Relaxed point defects in Tm5Pd2Cd (I4/mcm)

Each is one defect in a periodic cell, named by the atoms that it adds and removes. Nearby atoms may have rearranged, and its site needn't be the most stable one. Unless it was free, the lattice is the bulk crystal's, which may come from another functional.

One interstitial H atom (Cd2HPd4Tm10), relaxed in r2SCAN with the lattice free:
17
Lattice="-7.7419 0 0 0 -7.7419 0 3.871 3.871 6.5169" pbc="T T T"
Pd -2.809 -6.69 0.021
Pd -4.921 -1.06 0.021
Tm -1.194 -5.075 1.798
Tm -6.535 -2.674 1.798
Tm -5.096 -6.514 1.869
Tm -2.634 -1.235 1.869
Cd -3.865 -3.875 3.258
H -3.865 -0.004 3.258
Cd 0.006 -0.004 3.258
Tm 2.646 -1.235 4.646
Tm -2.634 1.228 4.646
Tm -1.194 -2.674 4.718
Tm 1.207 2.667 4.718
Pd -2.809 -1.06 6.495
Tm 0.006 -0.004 6.516
Pd 2.821 1.052 6.495
Tm -3.865 3.867 6.516
